Relaxed crystal structures

Ac2O2S (I4/mmm), relaxed in r2SCAN:
{"group": "I4/mmm", "cell": {"a": 4.088, "c": 13.046}, "sites": [["Ac", "4e", 0, 0, 0.3524], ["O", "4d", 0, 0.5, 0.25], ["S", "2a", 0, 0, 0]]}

La2O2S (Pnnm), relaxed in r2SCAN:
{"group": "Pnnm", "cell": {"a": 3.983, "b": 12.575, "c": 3.972}, "sites": [["La", "4g", 0.0663, 0.3505, 0], ["O", "4g", 0.5602, 0.2506, 0], ["S", "2a", 0, 0, 0]]}
